Relaxed structures: Fm-3m TiN(100) on R-3m KLaS2(10-14)

4 cells of TiN(100) on 1 of KLaS2(10-14), with [001] along [1-210]; the film is strained by +3.7% and +0.9% in the plane and −0.7% along its normal. The learned potential PET-MAD placed the film on the substrate, for up to three pairs of terminations. DFT then relaxed up to 6 Å on each side of the interface, with the rest of the substrate held and the rest of the film rigid, and the same atoms of each slab alone.

The interface (6 K, 6 La, 24 N, 12 S and 24 Ti atoms), relaxed in r2SCAN+rVV10:
72
Lattice="4.2719 0 0 0 8.7787 0 0 0 43.2" pbc="T T F"
S 0.001 0.869 7.273
K 2.138 7.196 7.328
La 2.136 2.693 7.516
S 4.269 4.708 7.552
S 2.134 2.88 10.314
K 4.269 0.458 10.431
La 4.27 4.882 10.414
S 2.131 6.835 10.575
S 0 4.967 13.326
K 2.136 2.542 13.482
La 2.136 6.931 13.482
S 0 0.118 13.638
S 2.136 7.046 16.386
La 0 0.232 16.542
K 0 4.621 16.542
S 2.136 2.196 16.698
S 4.269 0.342 19.425
La 2.133 2.307 19.62
K 2.133 6.7 19.573
S 4.268 4.285 19.768
K 4.268 0.028 22.515
S 2.128 2.386 22.494
La 4.268 4.479 22.612
S 2.127 6.35 22.715
N 4.247 1.8 25.422
N 2.11 4 25.434
Ti 2.113 6.215 25.416
N 4.248 6.186 25.408
N 2.111 8.408 25.427
Ti 2.112 1.831 25.498
Ti 4.246 3.923 25.647
Ti 4.247 8.44 25.601
N 2.111 1.812 27.511
N 2.111 6.207 27.495
Ti 4.248 6.184 27.544
N 4.247 8.397 27.538
Ti 4.247 1.804 27.573
N 4.247 3.995 27.558
Ti 2.111 4.097 27.571
Ti 2.111 8.328 27.553
Ti 2.111 1.812 29.609
Ti 4.247 3.975 29.63
Ti 2.112 6.211 29.608
Ti 4.247 8.436 29.619
N 4.247 1.814 29.662
N 2.111 4.014 29.66
N 4.247 6.211 29.65
N 2.111 8.396 29.652
N 2.112 1.815 31.715
Ti 4.246 1.816 31.74
Ti 2.11 4.011 31.74
N 4.248 4.01 31.715
N 2.112 6.205 31.715
Ti 4.246 6.205 31.74
Ti 2.11 8.4 31.74
N 4.248 8.399 31.715
Ti 2.111 1.814 33.807
N 4.248 1.814 33.827
N 2.112 4.009 33.827
Ti 4.247 4.009 33.807
Ti 2.111 6.204 33.807
N 4.248 6.203 33.827
N 2.112 8.398 33.827
Ti 4.247 8.398 33.807
Ti 4.249 1.813 35.786
Ti 2.113 4.007 35.786
Ti 4.249 6.202 35.786
Ti 2.113 8.397 35.786
N 2.114 1.816 35.946
N 4.249 4.011 35.946
N 2.114 6.206 35.946
N 4.249 8.4 35.946

The slab of R-3m KLaS2(10-14) alone (6 K, 6 La and 12 S atoms), relaxed in r2SCAN+rVV10:
24
Lattice="4.2719 0 0 0 8.7787 0 0 0 28.8" pbc="T T F"
S 0.001 0.869 6.666
K 2.138 7.196 6.72
La 2.136 2.693 6.908
S 4.269 4.708 6.945
S 2.134 2.88 9.706
K 4.269 0.458 9.823
La 4.27 4.882 9.806
S 2.131 6.835 9.967
S 0 4.967 12.718
K 2.136 2.542 12.874
La 2.136 6.931 12.874
S 0 0.118 13.03
S 2.136 7.046 15.778
La 0 0.232 15.935
K 0 4.621 15.935
S 2.136 2.196 16.091
S 0.003 0.332 18.848
La 2.139 2.275 19.012
K 2.142 6.706 18.981
S 0.003 4.271 19.112
S 2.14 2.473 21.89
La 0.005 4.474 21.906
K 0.005 8.758 22.119
S 2.14 6.306 22.152

The strained slab of Fm-3m TiN(100) alone (24 N and 24 Ti atoms), relaxed in r2SCAN+rVV10:
48
Lattice="4.2719 0 0 0 8.7787 0 0 0 24" pbc="T T F"
N 4.247 1.83 6.735
N 2.111 4.025 6.734
N 4.247 6.219 6.734
N 2.111 8.414 6.735
Ti 2.111 1.83 6.886
Ti 4.247 4.025 6.886
Ti 2.111 6.217 6.886
Ti 4.247 8.413 6.886
N 2.111 1.83 8.847
N 4.247 4.024 8.847
N 2.111 6.219 8.847
N 4.247 8.414 8.847
Ti 4.247 1.828 8.892
Ti 2.111 4.024 8.892
Ti 4.247 6.221 8.892
Ti 2.111 8.415 8.892
Ti 2.111 1.831 10.935
Ti 4.247 4.025 10.935
Ti 2.111 6.218 10.935
Ti 4.247 8.413 10.935
N 4.247 1.83 10.98
N 2.111 4.025 10.98
N 4.247 6.22 10.98
N 2.111 8.414 10.98
N 2.112 1.831 13.036
N 4.248 4.025 13.036
N 2.112 6.22 13.036
N 4.248 8.415 13.036
Ti 4.246 1.831 13.061
Ti 2.11 4.026 13.061
Ti 4.246 6.22 13.061
Ti 2.11 8.415 13.061
Ti 2.11 1.83 15.129
N 4.248 1.829 15.149
N 2.112 4.024 15.149
Ti 4.246 4.024 15.129
Ti 2.11 6.219 15.129
N 4.248 6.218 15.149
N 2.112 8.413 15.149
Ti 4.246 8.414 15.129
Ti 4.248 1.828 17.108
Ti 2.112 4.023 17.108
Ti 4.248 6.217 17.108
Ti 2.112 8.412 17.108
N 2.113 1.831 17.268
N 4.249 4.026 17.268
N 2.113 6.221 17.268
N 4.249 8.415 17.268
